Relaxed point defects in Zr3GeO8 (I-42m)

Each is one defect in a periodic cell, named by the atoms that it adds and removes. Nearby atoms may have rearranged, and its site needn't be the most stable one. Unless it was free, the lattice is the bulk crystal's, which may come from another functional.

One interstitial Ge atom (Ge6O40Zr15, charge +1, atomic moments summing to 0.8 μB), loosely relaxed in r2SCAN:
61
Lattice="7.5223 2.5074 -5.2467 -2.5074 7.5223 -5.2467 7.5223 2.5074 5.2467" pbc="T T T"
O 4.021 9.145 -8.811
Zr 4.99 7.573 -7.928
Zr 7.547 10.086 -7.841
O 3.506 6.588 -6.883
O 1.494 8.458 -6.888
O 6.496 8.558 -6.949
O 6.039 6.089 -6.251
O 3.916 8.987 -6.18
O 8.882 9.242 -6.188
Zr 7.311 7.533 -5.316
Ge 10.037 10.282 -5.267
Zr 7.531 2.536 -5.246
Ge 5.032 5.034 -5.22
Zr 2.539 7.532 -5.224
Ge 9.834 7.544 -5.066
O 11.231 9.28 -4.363
O 6.112 3.982 -4.286
O 8.995 5.904 -4.306
O -1.097 6.118 -4.319
O 3.946 6.117 -4.299
O 6.105 9.003 -4.291
O 8.944 11.186 -4.228
O 3.498 3.519 -3.566
O 8.533 3.51 -3.586
O 1.501 6.535 -3.596
O 6.523 6.533 -3.604
O 8.653 8.41 -3.586
O 3.53 8.541 -3.592
O 11.588 6.643 -3.452
Zr 2.484 5.024 -2.734
Zr 4.979 2.504 -2.57
Zr 7.489 4.987 -2.629
Zr 5.012 7.503 -2.622
Zr 7.522 9.988 -2.645
Zr 10.063 7.482 -2.298
O 0.959 4.058 -1.733
O 11.008 4.135 -1.66
O 3.99 5.992 -1.703
O 6.017 9.018 -1.685
O 5.989 4.041 -1.643
O 8.972 5.975 -1.6
O 1.44 1.342 -0.995
O 6.408 6.467 -0.97
O 3.581 8.743 -1.018
O 3.657 3.377 -0.915
O 8.592 3.581 -0.944
O 11.411 6.491 -0.855
O 8.601 8.562 -0.927
Ge 2.545 2.29 -0.02
Ge 7.506 2.529 0.003
Zr 9.989 5.01 0.038
Zr 5.03 5.051 0.009
Ge 7.475 7.518 0.009
O 8.591 6.455 0.93
O 3.623 1.372 1.017
O 6.445 3.605 0.964
O 6.031 6.063 1.617
O 9.039 4.018 1.683
Zr 5.05 2.538 2.622
Zr 7.497 5.035 2.592
O 6.517 3.569 3.605

O in place of one Zr atom (Ge5O41Zr14, charge -2), loosely relaxed in r2SCAN:
60
Lattice="7.5223 2.5074 -5.2467 -2.5074 7.5223 -5.2467 7.5223 2.5074 5.2467" pbc="T T T"
O 3.988 8.944 -8.857
Zr 4.973 7.503 -7.831
Zr 7.487 10.048 -7.762
O 6.573 8.41 -6.906
O 1.522 8.55 -6.935
O 6.103 6.012 -6.234
O 4.001 8.893 -6.18
O 8.948 9.004 -6.199
Ge 5 5 -5.264
Zr 2.497 7.544 -5.262
Ge 5.055 10.029 -5.274
Zr 7.525 7.462 -5.155
Ge 10.028 10.056 -5.237
O 5.875 3.678 -4.465
O 3.863 6.049 -4.363
O 11.127 8.943 -4.373
O -1.046 6.257 -4.268
O 9.162 6.258 -4.345
O 8.964 11.137 -4.297
O 6.096 8.989 -4.246
O 6.427 6.54 -3.745
O 3.417 3.521 -3.592
O 3.519 8.511 -3.602
O 1.519 6.605 -3.546
O 8.509 8.542 -3.546
O 8.219 3.44 -3.345
Zr 4.985 2.517 -2.755
O 7.451 4.456 -2.668
Zr 2.471 5.074 -2.658
Zr 5.119 7.483 -2.669
Zr 9.975 7.395 -2.608
Zr 7.509 10.045 -2.616
O 6.375 3.859 -1.842
O 11.034 4.082 -1.703
O 4.058 5.943 -1.735
O 10.964 9.031 -1.706
O 5.988 9.08 -1.677
O 1.085 3.992 -1.601
O 9 6.158 -1.456
O 3.81 3.529 -0.974
O 11.466 6.462 -1.021
O 3.565 8.612 -0.961
O 6.262 6.628 -0.856
O 8.529 8.711 -0.907
O 1.412 1.463 -0.834
O 8.893 3.383 -0.809
Zr 9.966 5.073 -0.057
Ge 2.575 2.577 -0.042
Zr 14.973 5.005 -0.019
Zr 5.047 5.104 -0.014
Ge 7.483 7.592 0.004
O 6.491 3.646 0.832
O 3.543 1.445 0.95
O 8.51 6.536 1.029
O 4.105 4.059 1.656
O 9.05 4.101 1.729
O 6.003 6.044 1.676
Zr 5.031 2.508 2.587
Zr 7.525 5.073 2.639
O 6.585 3.475 3.484

O in place of one Zr atom (Ge5O41Zr14, charge -4), loosely relaxed in r2SCAN:
60
Lattice="7.5223 2.5074 -5.2467 -2.5074 7.5223 -5.2467 7.5223 2.5074 5.2467" pbc="T T T"
O 4.164 8.989 -8.867
Zr 7.463 10.044 -7.855
Zr 4.984 7.442 -7.839
O 1.548 8.531 -6.98
O 6.473 8.483 -6.92
O 6.038 6.04 -6.23
O 3.949 8.838 -6.184
O 8.916 8.974 -6.15
Ge 10.058 10.062 -5.333
Ge 5.046 4.995 -5.171
Zr 2.52 7.517 -5.237
Zr 7.443 7.516 -5.171
O 6.026 3.725 -4.408
O 3.83 5.986 -4.314
O -1.019 6.087 -4.279
O 9.002 6.301 -4.288
O 6.027 9.019 -4.317
O 11.083 9.012 -4.308
O 9.051 11.153 -4.33
O 8.867 3.613 -3.887
O 6.355 6.497 -3.757
O 3.545 8.453 -3.565
O 3.485 3.468 -3.523
O 1.529 6.602 -3.513
O 11.56 6.591 -3.499
O 8.427 8.548 -3.517
Zr 5.142 2.449 -2.753
Zr 7.511 10.119 -2.662
Zr 2.497 4.993 -2.576
Zr 9.882 7.407 -2.574
Zr 5.122 7.493 -2.626
O 6.965 3.642 -1.828
O 11.11 4.06 -1.778
O 0.87 4.102 -1.678
O 5.588 4.097 -1.674
O 3.931 6.1 -1.653
O 10.953 8.998 -1.693
O 6.052 9.1 -1.675
O 9.003 6.071 -1.481
O 1.453 1.554 -1.049
O 3.613 8.667 -0.961
O 11.523 6.425 -0.928
O 6.246 6.575 -0.869
O 8.575 8.639 -0.9
O 9.065 3.353 -0.814
O 3.361 3.749 -0.848
Ge 7.551 2.587 -0.202
Zr 10.056 5.06 -0.069
Zr 0.104 0.061 0.007
Ge 7.51 7.491 -0.027
Ge 2.411 2.515 0.146
Zr 4.891 5.075 0.052
O 3.814 1.602 0.813
O 6.453 3.605 0.823
O 8.572 6.476 0.997
O 9.054 4.093 1.627
O 5.99 5.985 1.675
Zr 5.096 2.505 2.561
Zr 7.555 5.058 2.599
O 6.632 3.494 3.494

O in place of one Zr atom (Ge5O41Zr14, charge -6), loosely relaxed in r2SCAN:
60
Lattice="7.5223 2.5074 -5.2467 -2.5074 7.5223 -5.2467 7.5223 2.5074 5.2467" pbc="T T T"
O 5.127 9.868 -8.166
Zr 4.974 7.709 -7.934
Zr 7.27 10.081 -7.777
O 1.589 8.612 -7.072
O 6.579 8.38 -6.837
O 4.019 8.848 -6.151
O 8.971 8.978 -6.16
O 6.112 5.992 -6.145
Zr 2.517 7.565 -5.263
Ge 5.024 4.985 -5.169
Ge 10.019 10.102 -5.156
Zr 7.703 2.634 -5.085
Zr 7.516 7.534 -5.144
O 8.607 11.016 -4.499
O 3.777 6.002 -4.386
O 10.999 8.768 -4.424
O 6.049 3.827 -4.278
O -1.064 6.023 -4.336
O 9.125 6.347 -4.339
O 6.107 9.144 -4.309
O 9.13 3.78 -4.031
O 11.007 11.135 -3.839
O 6.396 6.598 -3.704
O 3.617 8.458 -3.584
O 3.538 3.513 -3.53
O 11.634 6.567 -3.482
O 1.469 6.718 -3.484
O 8.457 8.564 -3.467
Zr 10.025 7.49 -2.665
Zr 7.497 10.205 -2.687
Zr 5.225 2.657 -2.61
Zr 2.438 5.085 -2.592
Zr 5.13 7.528 -2.561
O 10.897 4.19 -1.857
O 4.09 5.945 -1.774
O 10.994 9.061 -1.754
O 6.01 9.136 -1.65
O 0.938 4.065 -1.639
O 8.909 6.393 -1.383
O 6.103 3.836 -1.293
O 1.485 1.542 -1.081
O 3.477 8.581 -1.051
O 8.751 3.577 -0.876
O 3.494 3.687 -0.946
O 11.512 6.409 -0.909
O 8.487 8.897 -0.85
O 6.254 6.579 -0.849
Ge 7.463 2.644 -0.078
Ge 7.604 7.5 -0.147
Zr 5.001 5.011 0.02
Zr 9.978 5.119 -0.021
Ge 2.521 2.518 0.091
O 4.041 1.731 0.713
O 8.605 6.6 1.044
O 6.487 3.594 1.099
O 8.973 4.221 1.667
O 5.952 6.046 1.727
Zr 5.093 2.429 2.622
Zr 7.432 5.064 2.7
O 6.578 3.485 3.66

O in place of one Zr atom (Ge5O41Zr14, charge -1, atomic moments summing to 0.9 μB), loosely relaxed in r2SCAN:
60
Lattice="7.5223 2.5074 -5.2467 -2.5074 7.5223 -5.2467 7.5223 2.5074 5.2467" pbc="T T T"
O 4.021 8.971 -8.859
Zr 4.962 7.502 -7.812
Zr 7.509 10.005 -7.738
O 6.565 8.399 -6.9
O 1.507 8.529 -6.926
O 6.102 6.009 -6.219
O 3.963 8.967 -6.216
O 8.936 9.001 -6.203
Ge 4.98 4.99 -5.278
Zr 2.5 7.537 -5.25
Zr 7.537 7.441 -5.156
Ge 5.058 9.993 -5.225
Ge 10.017 10.053 -5.245
O 5.871 3.687 -4.471
O 9.184 6.264 -4.363
O 3.891 6.057 -4.339
O -1.025 6.33 -4.262
O 11.114 8.969 -4.347
O 8.982 11.138 -4.275
O 6.095 8.936 -4.239
O 6.483 6.511 -3.697
O 3.421 3.499 -3.592
O 3.535 8.529 -3.625
O 1.533 6.596 -3.54
O 8.51 8.535 -3.546
O 8.211 3.6 -3.343
Zr 4.964 2.46 -2.771
O 7.468 4.531 -2.657
Zr 2.486 5.052 -2.661
Zr 5.122 7.463 -2.666
Zr 9.961 7.386 -2.588
Zr 7.505 10.023 -2.611
O 6.435 3.991 -1.964
O 11.042 4.047 -1.68
O 4.052 5.942 -1.717
O 10.97 9.039 -1.674
O 5.984 9.073 -1.671
O 1.083 3.986 -1.613
O 9.004 6.055 -1.52
O 3.842 3.521 -0.987
O 11.425 6.457 -1.004
O 3.556 8.606 -0.968
O 8.551 8.659 -0.909
O 1.408 1.461 -0.826
O 8.857 3.353 -0.822
O 6.254 6.646 -0.836
Ge 2.595 2.573 -0.059
Zr 14.945 5.003 -0.056
Zr 9.947 5.051 -0.058
Zr 5.011 5.138 0.025
Ge 7.463 7.611 0.04
O 6.493 3.683 0.772
O 3.544 1.446 0.96
O 8.517 6.528 1.012
O 4.108 4.069 1.676
O 9.035 4.061 1.718
O 6.012 6.079 1.682
Zr 5.008 2.488 2.577
Zr 7.521 5.068 2.628
O 6.564 3.472 3.461

O in place of one Zr atom (Ge5O41Zr14, charge -3, atomic moments summing to 0.9 μB), loosely relaxed in r2SCAN:
60
Lattice="7.5223 2.5074 -5.2467 -2.5074 7.5223 -5.2467 7.5223 2.5074 5.2467" pbc="T T T"
O 4.063 8.972 -8.859
Zr 7.426 10.065 -7.862
Zr 4.994 7.501 -7.837
O 1.571 8.529 -6.959
O 6.53 8.442 -6.897
O 6.1 6.026 -6.201
O 3.995 8.933 -6.183
O 8.933 8.969 -6.142
Ge 5.094 10.015 -5.253
Ge 10.041 10.062 -5.287
Zr 7.577 2.555 -5.214
Ge 5.009 4.987 -5.248
Zr 2.53 7.534 -5.24
Zr 7.525 7.479 -5.152
O 5.922 3.689 -4.471
O 3.907 6.04 -4.31
O -1.046 6.083 -4.252
O 9.137 6.283 -4.338
O 11.097 8.991 -4.311
O 9.007 11.155 -4.304
O 6.11 8.967 -4.23
O 8.634 3.51 -3.731
O 6.483 6.53 -3.679
O 3.411 3.501 -3.59
O 3.574 8.5 -3.597
O 1.539 6.597 -3.534
O 8.504 8.544 -3.502
Zr 5.02 2.498 -2.782
Zr 2.479 5.051 -2.611
Zr 9.952 7.394 -2.57
Zr 5.149 7.47 -2.624
Zr 7.53 10.073 -2.612
O 6.771 3.682 -2.03
O 5.657 4.394 -1.953
O 11.047 4.07 -1.735
O 3.935 6.079 -1.655
O 10.991 9.023 -1.664
O 0.994 4.037 -1.634
O 6.041 9.082 -1.644
O 8.965 6.095 -1.487
O 1.485 1.501 -0.98
O 11.447 6.456 -0.979
O 3.567 8.655 -0.962
O 3.634 3.601 -0.943
O 8.574 8.668 -0.882
O 8.916 3.357 -0.833
O 6.236 6.605 -0.84
Zr 9.977 5.043 -0.076
Ge 2.535 2.544 0.03
Zr 4.928 5.128 0.049
Ge 7.507 7.521 -0.019
O 6.464 3.646 0.748
O 3.699 1.501 0.891
O 8.529 6.474 1.011
O 9.029 4.045 1.655
O 4.081 4.052 1.715
O 5.983 5.993 1.71
Zr 5.062 2.469 2.591
Zr 7.548 5.06 2.62
O 6.61 3.481 3.468

O in place of one Zr atom (Ge5O41Zr14, charge +1, atomic moments summing to 0.8 μB), loosely relaxed in r2SCAN:
60
Lattice="7.5223 2.5074 -5.2467 -2.5074 7.5223 -5.2467 7.5223 2.5074 5.2467" pbc="T T T"
O 3.989 8.958 -8.889
Zr 5.002 7.564 -7.829
Zr 7.521 10.027 -7.774
O 3.52 6.531 -6.885
O 6.597 8.403 -6.912
O 1.539 8.498 -6.929
O 3.951 9.034 -6.258
O 8.926 8.988 -6.172
O 6.183 6.021 -6.04
Ge 4.941 4.976 -5.292
Zr 2.515 7.54 -5.248
Zr 7.636 7.482 -5.247
Ge 5.075 9.939 -5.188
Ge 10.034 10.03 -5.226
O 5.827 3.675 -4.447
O 9.16 6.227 -4.359
O 3.97 6.082 -4.26
O -1.061 6.227 -4.257
O 6.03 8.681 -4.28
O 11.053 8.92 -4.267
O 8.969 11.12 -4.287
O 3.392 3.435 -3.565
O 8.494 3.35 -3.625
O 1.526 6.552 -3.574
O 3.516 8.535 -3.614
O 8.458 8.488 -3.549
O 6.524 6.142 -3.318
Zr 4.998 2.482 -2.738
Zr 2.512 5.031 -2.671
O 7.09 5.066 -2.667
Zr 10.032 7.497 -2.647
Zr 7.53 10.026 -2.582
Zr 4.948 7.541 -2.515
O 6.226 4.348 -1.928
O 1.075 4.001 -1.665
O 11.029 4.073 -1.666
O 5.955 9.113 -1.684
O 3.965 5.987 -1.63
O 8.889 6.067 -1.557
O 3.836 3.521 -0.973
O 11.288 6.51 -0.973
O 3.578 8.551 -0.989
O 1.445 1.479 -0.943
O 8.8 3.352 -0.851
O 8.583 8.601 -0.933
O 6.167 6.708 -0.774
Ge 2.596 2.544 -0.059
Zr 9.968 4.951 -0.011
Zr 14.958 5.048 -0.037
Zr 5.017 5.113 0.05
Ge 7.485 7.582 0.041
O 6.478 3.62 0.81
O 3.613 1.461 0.939
O 8.537 6.438 0.931
O 8.996 3.942 1.657
O 4.094 4.076 1.684
O 6.002 6.034 1.755
Zr 4.991 2.5 2.559
Zr 7.545 5.018 2.634
O 6.496 3.503 3.512

O in place of one Ge atom (Ge4O41Zr15, charge +2, atomic moments summing to 1.7 μB), loosely relaxed in r2SCAN:
60
Lattice="7.5223 2.5074 -5.2467 -2.5074 7.5223 -5.2467 7.5223 2.5074 5.2467" pbc="T T T"
O 4.063 9.055 -8.71
Zr 5.098 7.431 -7.932
Zr 7.444 10.012 -7.832
O 3.517 6.63 -6.898
O 1.557 8.532 -6.87
O 6.477 8.52 -6.87
O 6.099 6.069 -6.252
O 8.943 8.95 -6.182
O 3.9 9.192 -5.976
Ge 5.005 5.041 -5.274
Zr 7.54 7.513 -5.284
Zr 12.514 12.524 -5.259
Zr 2.45 7.492 -5.186
Ge 10.001 10.03 -5.224
O 6.067 3.929 -4.358
O -1.113 6.01 -4.278
O 3.908 6.074 -4.307
O 8.968 6.094 -4.3
O 11.117 8.968 -4.297
O 8.98 11.134 -4.256
O 6.171 8.81 -4.15
O 3.474 3.528 -3.605
O 8.503 3.496 -3.636
O 1.448 6.528 -3.58
O 6.507 6.54 -3.626
O 8.539 8.529 -3.577
O 3.43 8.453 -3.521
Zr 4.972 2.543 -2.653
Zr 2.49 5.043 -2.632
Zr 7.519 5.033 -2.644
Zr 5.014 7.56 -2.598
Zr 10.071 7.55 -2.606
Zr 7.541 10.045 -2.594
O 0.996 4.021 -1.675
O 5.954 4.083 -1.739
O 3.978 6.044 -1.662
O 9.036 6.044 -1.675
O 10.982 3.994 -1.612
O 6.027 9.041 -1.618
O 8.633 3.748 -1.102
O 1.429 1.448 -0.973
O 3.561 3.586 -0.976
O 6.424 6.457 -0.988
O 11.453 6.473 -0.982
O 3.559 8.614 -0.9
O 8.597 8.604 -0.929
Zr 4.96 5.032 -0.109
Ge 2.505 2.508 -0.008
O 7.174 2.501 0.006
Zr 10.022 5.044 0.015
Ge 7.508 7.505 -0.028
O 6.43 3.352 0.761
O 8.569 6.441 0.95
O 3.556 1.453 0.983
O 4.072 4.03 1.635
O 9.036 3.978 1.617
O 6.028 5.851 1.59
Zr 7.593 4.99 2.632
Zr 4.949 2.458 2.667
O 6.547 3.451 3.473

O in place of one Ge atom (Ge4O41Zr15, charge -2), loosely relaxed in r2SCAN:
60
Lattice="7.5223 2.5074 -5.2467 -2.5074 7.5223 -5.2467 7.5223 2.5074 5.2467" pbc="T T T"
O 4.09 9.034 -8.708
Zr 5.129 7.449 -7.924
Zr 7.452 10.081 -7.738
O 3.541 6.652 -6.907
O 1.463 8.491 -6.949
O 6.496 8.502 -6.848
O 6.109 6.056 -6.212
O 8.952 8.964 -6.15
O 3.531 9.204 -6.034
Ge 5.036 5.011 -5.226
Zr 2.445 7.53 -5.199
Ge 10.055 10.041 -5.249
Zr 7.49 7.538 -5.136
O 6.033 3.789 -4.398
O -1.104 6.005 -4.27
O 3.895 6.06 -4.338
O 8.97 6.077 -4.26
O 11.192 8.993 -4.329
O 9.006 11.145 -4.312
O 6.275 8.742 -4.083
O 3.473 3.516 -3.564
O 8.529 3.472 -3.647
O 6.493 6.317 -3.617
O 8.677 8.549 -3.572
O 1.453 6.548 -3.538
O 3.471 8.413 -3.513
Zr 5.128 7.563 -2.686
Zr 7.479 9.977 -2.696
Zr 4.997 2.5 -2.637
Zr 2.517 5.06 -2.638
Zr 10.134 7.575 -2.589
Zr 7.648 4.948 -2.54
O 5.958 4.114 -1.783
O 1.014 4.049 -1.66
O 11.168 4.007 -1.659
O 4.02 6.05 -1.699
O 9.047 6.165 -1.639
O 6.056 9.029 -1.579
O 8.795 3.77 -1.127
O 1.407 1.475 -0.959
O 3.563 3.609 -0.951
O 6.471 6.46 -0.965
O 11.486 6.482 -0.981
O 3.641 8.612 -0.898
O 8.601 8.63 -0.906
Zr 5.007 5.025 -0.093
Zr 10.038 4.993 -0.073
Ge 2.501 2.524 -0.006
O 6.949 2.491 -0.044
Ge 7.544 7.517 -0.001
Zr 5.012 10.001 0.007
O 6.169 3.383 0.763
O 3.565 1.461 0.955
O 8.603 6.443 0.954
O 9.04 4.005 1.614
O 6.066 5.889 1.627
O 4.048 4.066 1.659
Zr 5.07 2.506 2.572
Zr 7.641 5.039 2.64
O 6.614 3.465 3.465

O in place of one Ge atom (Ge4O41Zr15, charge -4), loosely relaxed in r2SCAN:
60
Lattice="7.5223 2.5074 -5.2467 -2.5074 7.5223 -5.2467 7.5223 2.5074 5.2467" pbc="T T T"
O 4.061 9.11 -8.631
Zr 5.048 7.556 -7.792
Zr 7.502 10.13 -7.818
O 1.431 8.457 -7.035
O 6.662 8.49 -6.941
O 6.047 6.12 -6.156
O 8.986 8.983 -6.186
O 4.361 8.447 -5.855
O 3.291 9.442 -5.864
Zr 2.51 7.585 -5.274
Zr 7.507 2.513 -5.209
Ge 4.996 5.011 -5.219
Zr 7.469 7.571 -5.182
Ge 10.077 10.024 -5.239
O 9.023 11.175 -4.368
O 6.024 3.863 -4.312
O -1.098 6.144 -4.29
O 3.903 6.072 -4.302
O 8.937 6.101 -4.32
O 11.21 9.004 -4.305
O 6.278 8.792 -4.105
O 3.462 3.544 -3.581
O 8.506 3.529 -3.639
O 6.527 6.388 -3.557
O 1.475 6.545 -3.592
O 8.673 8.583 -3.642
O 3.435 8.448 -3.448
Zr 5.071 7.537 -2.659
Zr 7.422 9.95 -2.706
Zr 4.924 2.534 -2.604
Zr 2.49 5.069 -2.631
Zr 10.049 7.533 -2.64
Zr 7.58 4.933 -2.523
O 1.015 4.01 -1.703
O 5.946 4.14 -1.707
O 11.166 4.075 -1.734
O 4.01 6.039 -1.684
O 9.025 6.111 -1.669
O 10.979 9.018 -1.714
O 5.97 9.059 -1.61
O 8.776 3.705 -1.098
O 1.388 1.446 -0.973
O 3.597 3.567 -0.956
O 11.474 6.476 -0.984
O 8.537 8.629 -0.968
O 6.442 6.502 -0.916
O 3.665 8.612 -0.849
Zr 10.019 4.962 -0.102
Ge 2.47 2.524 -0.04
Ge 7.517 7.569 0.04
Zr 5.12 4.994 0.064
O 3.495 1.411 0.909
O 8.603 6.454 0.905
O 6.378 3.797 1.13
O 3.946 4.011 1.61
O 9.1 4.051 1.637
O 6.077 6.144 1.695
Zr 5.151 2.608 2.523
Zr 7.545 4.974 2.55
O 6.549 3.536 3.651

O in place of one Ge atom (Ge4O41Zr15, charge -6), loosely relaxed in r2SCAN:
60
Lattice="7.5223 2.5074 -5.2467 -2.5074 7.5223 -5.2467 7.5223 2.5074 5.2467" pbc="T T T"
O 4.066 8.985 -8.931
Zr 5.03 7.586 -7.793
Zr 7.59 10.066 -7.845
O 1.53 8.302 -7.184
O 3.581 6.402 -6.856
O 6.603 8.495 -6.919
O 3.961 8.752 -6.403
O 8.956 9.042 -6.222
O 6.11 6.089 -6.103
Zr 2.478 7.745 -5.355
Ge 10.163 10.013 -5.326
Ge 5.061 5.006 -5.156
Zr -2.419 7.548 -5.225
Zr 7.535 7.497 -5.216
O 9.022 11.097 -4.456
O 0.728 8.587 -4.37
O 6.102 3.865 -4.261
O -1.017 6.089 -4.323
O 11.179 8.991 -4.274
O 8.885 5.865 -4.224
O 3.983 6.083 -4.245
O 6.271 8.769 -4.215
O 8.655 8.462 -3.656
O 1.549 6.478 -3.575
O 3.49 8.514 -3.621
O 8.406 3.355 -3.499
O 6.568 6.403 -3.527
O 11.488 6.451 -3.493
O 3.555 3.438 -3.29
Zr 7.459 9.93 -2.803
Zr 5.105 7.549 -2.734
Zr 2.565 5.051 -2.556
Zr 10.076 7.557 -2.595
Zr 5.177 2.416 -2.516
Zr 7.673 4.956 -2.513
O 0.878 4.105 -1.789
O 11.183 4.099 -1.832
O 5.998 4.106 -1.672
O 4.054 6.195 -1.664
O 6.022 9.071 -1.663
O 9.104 6.119 -1.63
O 8.831 3.736 -1.067
O 1.504 1.558 -1.026
O 8.61 8.591 -0.978
O 3.653 8.684 -0.981
O 6.532 6.433 -0.908
O 11.548 6.404 -0.839
O 3.03 4.306 -0.627
O 4.525 2.547 -0.393
Zr 10.086 4.922 -0.087
Ge 2.666 2.578 -0.027
Ge 7.603 7.511 0.025
Zr 5.043 4.836 0.071
O 8.688 6.401 0.915
O 6.412 3.731 1.177
O 9.115 4.013 1.601
O 6.031 6.066 1.724
Zr 7.583 4.999 2.54
Zr 5.267 2.602 2.598
O 6.635 3.575 3.699

O in place of one Ge atom (Ge4O41Zr15, charge +1, atomic moments summing to 0.9 μB), loosely relaxed in r2SCAN:
60
Lattice="7.5223 2.5074 -5.2467 -2.5074 7.5223 -5.2467 7.5223 2.5074 5.2467" pbc="T T T"
O 4.059 9.047 -8.709
Zr 5.095 7.433 -7.938
Zr 7.44 10.011 -7.843
O 3.518 6.628 -6.901
O 1.56 8.525 -6.879
O 6.479 8.519 -6.873
O 6.102 6.07 -6.241
O 8.943 8.951 -6.177
O 3.896 9.195 -5.976
Ge 5.006 5.04 -5.27
Zr 7.542 7.512 -5.269
Zr 2.448 7.491 -5.179
Ge 10.001 10.029 -5.218
Zr 12.515 12.526 -5.247
O 6.069 3.919 -4.365
O -1.112 6.019 -4.283
O 3.906 6.075 -4.31
O 8.96 6.099 -4.312
O 11.122 8.961 -4.306
O 8.971 11.139 -4.266
O 6.172 8.806 -4.152
O 3.481 3.527 -3.597
O 8.506 3.501 -3.628
O 1.45 6.521 -3.573
O 6.509 6.537 -3.617
O 8.546 8.53 -3.568
O 3.431 8.454 -3.515
Zr 4.982 2.533 -2.657
Zr 7.519 5.028 -2.654
Zr 2.494 5.039 -2.632
Zr 10.078 7.547 -2.62
Zr 5.016 7.561 -2.609
Zr 7.537 10.04 -2.606
O 0.991 4.026 -1.682
O 5.95 4.087 -1.745
O 3.983 6.041 -1.665
O 9.038 6.042 -1.683
O 10.974 3.998 -1.623
O 6.022 9.043 -1.622
O 8.634 3.751 -1.092
O 1.429 1.448 -0.969
O 3.559 3.585 -0.97
O 6.424 6.455 -0.982
O 11.451 6.47 -0.972
O 3.556 8.616 -0.892
O 8.592 8.609 -0.921
Zr 4.96 5.031 -0.092
Ge 2.507 2.505 0
O 7.169 2.511 0.006
Zr 10.023 5.045 0.024
Ge 7.509 7.502 -0.023
O 6.419 3.37 0.755
O 8.585 6.44 0.94
O 3.565 1.437 0.969
O 4.063 4.023 1.644
O 9.033 3.984 1.623
O 6.036 5.869 1.598
Zr 7.587 4.995 2.624
Zr 4.945 2.463 2.653
O 6.546 3.452 3.469

O in place of one Ge atom (Ge4O41Zr15, charge -1, atomic moments summing to 0.9 μB), loosely relaxed in r2SCAN:
60
Lattice="7.5223 2.5074 -5.2467 -2.5074 7.5223 -5.2467 7.5223 2.5074 5.2467" pbc="T T T"
O 4.071 9.036 -8.702
Zr 5.122 7.438 -7.929
Zr 7.426 10.051 -7.749
O 3.535 6.649 -6.904
O 1.519 8.513 -6.925
O 6.474 8.503 -6.837
O 6.104 6.052 -6.219
O 8.941 8.966 -6.149
O 3.726 9.199 -6.01
Ge 5.021 5.008 -5.247
Zr 2.43 7.507 -5.185
Ge 10.039 10.04 -5.239
Zr 12.526 12.514 -5.242
Zr 7.491 7.538 -5.137
O 6.036 3.812 -4.396
O -1.112 6.009 -4.259
O 3.901 6.066 -4.337
O 8.995 6.088 -4.267
O 11.172 8.983 -4.326
O 8.982 11.137 -4.301
O 6.251 8.763 -4.092
O 8.535 3.481 -3.651
O 3.466 3.522 -3.59
O 6.509 6.345 -3.61
O 1.45 6.551 -3.541
O 3.475 8.429 -3.524
O 8.651 8.539 -3.549
Zr 4.97 2.526 -2.663
Zr 5.132 7.566 -2.686
Zr 7.494 9.992 -2.668
Zr 7.634 4.96 -2.562
Zr 2.504 5.057 -2.635
Zr 10.139 7.556 -2.609
O 5.959 4.095 -1.768
O 11.102 4.007 -1.655
O 1.009 4.056 -1.655
O 4.009 6.054 -1.693
O 9.051 6.148 -1.654
O 6.05 9.029 -1.577
O 8.725 3.754 -1.11
O 1.424 1.466 -0.963
O 3.575 3.604 -0.965
O 6.462 6.461 -0.969
O 11.474 6.474 -0.995
O 3.603 8.627 -0.895
O 8.593 8.634 -0.896
Zr 4.985 5.047 -0.115
Zr 9.999 4.997 -0.059
Ge 2.511 2.522 -0.01
O 7.061 2.489 -0.019
Ge 7.528 7.52 0.001
O 6.317 3.374 0.737
O 3.595 1.47 0.946
O 8.593 6.447 0.952
O 4.09 4.045 1.637
O 9.033 4.003 1.623
O 6.059 5.872 1.611
Zr 5.027 2.474 2.607
Zr 7.633 5.042 2.649
O 6.597 3.46 3.454

O in place of one Ge atom (Ge4O41Zr15, charge -3, atomic moments summing to 0.9 μB), loosely relaxed in r2SCAN:
60
Lattice="7.5223 2.5074 -5.2467 -2.5074 7.5223 -5.2467 7.5223 2.5074 5.2467" pbc="T T T"
O 4.064 9.108 -8.623
Zr 5.1 7.54 -7.842
Zr 7.49 10.155 -7.791
O 1.491 8.49 -6.99
O 3.474 6.603 -6.922
O 6.65 8.504 -6.935
O 6.043 6.136 -6.171
O 8.986 8.972 -6.161
O 3.371 9.409 -5.851
O 4.361 8.512 -5.836
Zr 7.513 2.513 -5.22
Ge 5.002 5.031 -5.229
Zr 2.441 7.52 -5.186
Zr 7.477 7.56 -5.167
Ge 10.08 10.032 -5.236
O 6.011 3.853 -4.341
O -1.122 6.101 -4.294
O 3.884 6.071 -4.304
O 8.931 6.087 -4.327
O 11.183 8.999 -4.28
O 9.017 11.165 -4.345
O 6.248 8.79 -4.139
O 3.449 3.546 -3.606
O 8.508 3.524 -3.643
O 6.507 6.381 -3.568
O 1.457 6.535 -3.563
O 11.455 6.531 -3.635
O 8.638 8.559 -3.589
O 3.431 8.443 -3.454
Zr 4.919 2.573 -2.651
Zr 5.079 7.536 -2.651
Zr 7.455 9.98 -2.694
Zr 2.487 5.059 -2.607
Zr 10.081 7.573 -2.615
Zr 7.591 4.959 -2.541
O 1.003 3.999 -1.705
O 5.963 4.116 -1.721
O 11.177 4.073 -1.708
O 4.01 6.033 -1.681
O 9.032 6.134 -1.678
O 6.001 9.053 -1.621
O 8.772 3.721 -1.106
O 1.417 1.429 -0.988
O 3.595 3.559 -0.967
O 11.472 6.518 -1.004
O 6.441 6.487 -0.936
O 8.556 8.642 -0.92
O 3.683 8.606 -0.843
Zr 10.019 4.983 -0.121
Ge 2.471 2.52 -0.039
Zr 5.09 4.984 0.041
Ge 7.506 7.55 0.025
O 3.509 1.418 0.919
O 8.584 6.443 0.91
O 6.338 3.744 1.074
O 9.094 4.037 1.614
O 6.061 6.092 1.675
Zr 5.132 2.617 2.517
Zr 7.56 4.97 2.539
O 6.56 3.53 3.618
